Relaxed surfaces of Zr2CS (P63/mmc)

Miller indices refer to the conventional cell with roughly a = 3.4 Å, c = 12.1 Å. A slab's termination, or an adsorbate's site, needn't be the most stable one. Unless it was free, the lattice is the bulk crystal's, which may come from another functional.

A (0001) slab with S beyond the crystal's formula (2 C, 3 S and 4 Zr atoms), relaxed in r2SCAN:
9
Lattice="3.4268 0 0 -1.7134 2.9677 0 0 0 27.202" pbc="T T F"
S 0 1.978 7.619
Zr 1.713 0.989 9.179
C 0 0 10.578
Zr 0 1.978 11.767
S 1.713 0.989 13.601
Zr 0 1.978 15.435
C 0 0 16.624
Zr 1.713 0.989 18.023
S 0 1.978 19.583

A (0001) slab (4 C, 4 S and 8 Zr atoms), relaxed in r2SCAN:
16
Lattice="3.4268 0 0 0 5.9354 0 0 0 27.202" pbc="T T F"
S 1.713 0.905 7.61
Zr 0 1.936 9.261
Zr 1.713 5.018 9.342
C 0 0.023 10.545
C 1.713 2.967 10.533
Zr 1.713 1.019 11.801
Zr 0 3.946 11.771
S 0 1.994 13.6
S 1.713 4.961 13.602
Zr 1.713 0.978 15.431
Zr 0 3.987 15.401
C 1.713 2.99 16.657
C 0 5.934 16.669
Zr 0 2.05 17.86
Zr 1.713 4.903 17.941
S 0 3.873 19.592

A (0001) slab with CZr2 beyond the crystal's formula (3 C, 2 S and 6 Zr atoms), relaxed in r2SCAN:
11
Lattice="3.4268 0 0 -1.7134 2.9677 0 0 0 29.6505" pbc="T T F"
Zr 1.713 0.989 7.51
C 0 0 8.709
Zr 0 1.978 9.959
S 1.713 0.989 11.772
Zr 0 1.978 13.6
C 0 0 14.825
Zr 1.713 0.989 16.051
S 0 1.978 17.878
Zr 1.713 0.989 19.692
C 0 0 20.942
Zr 0 1.978 22.141

A (0001) slab with S2Zr4 beyond the crystal's formula (4 C, 6 S and 12 Zr atoms), relaxed in r2SCAN:
22
Lattice="3.4268 0 0 0 5.9354 0 0 0 33.303" pbc="T T F"
S 1.713 5.115 7.629
Zr 0 4.154 9.201
Zr 1.713 0.989 9.383
C 0 0.027 10.543
Zr 0 1.942 11.796
Zr 1.713 4.992 11.81
S 1.713 0.995 13.573
S 0 3.958 13.59
Zr 0 1.981 15.424
Zr 1.713 4.943 15.432
C 1.713 2.968 16.65
C 0 0 16.653
Zr 1.713 0.987 17.879
Zr 0 3.96 17.871
S 0 1.973 19.73
S 1.713 4.945 19.713
Zr 1.713 1.026 21.507
Zr 0 3.912 21.493
C 1.713 2.94 22.76
Zr 0 1.978 23.92
Zr 1.713 4.749 24.102
S 0 3.788 25.674

A (0001) slab with S4Zr8 beyond the crystal's formula (4 C, 8 S and 16 Zr atoms), relaxed in r2SCAN:
28
Lattice="3.4268 0 0 0 5.9354 0 0 0 39.404" pbc="T T F"
S 1.713 0.962 7.628
Zr 0 1.924 9.253
Zr 1.713 5.082 9.367
Zr 1.713 0.992 11.817
Zr 0 3.944 11.773
S 0 1.98 13.585
S 1.713 4.932 13.571
Zr 1.713 0.983 15.43
Zr 0 3.952 15.431
C 1.713 2.961 16.647
C 0 5.93 16.648
Zr 0 1.972 17.878
Zr 1.713 4.94 17.877
S 1.713 0.983 19.702
S 0 3.951 19.702
Zr 0 1.972 21.526
Zr 1.713 4.94 21.527
C 1.713 2.961 22.757
C 0 5.93 22.756
Zr 1.713 0.983 23.974
Zr 0 3.952 23.973
S 0 1.98 25.819
S 1.713 4.932 25.833
Zr 1.713 0.992 27.587
Zr 0 3.944 27.631
Zr 1.713 5.082 30.037
Zr 0 1.924 30.151
S 1.713 0.962 31.776
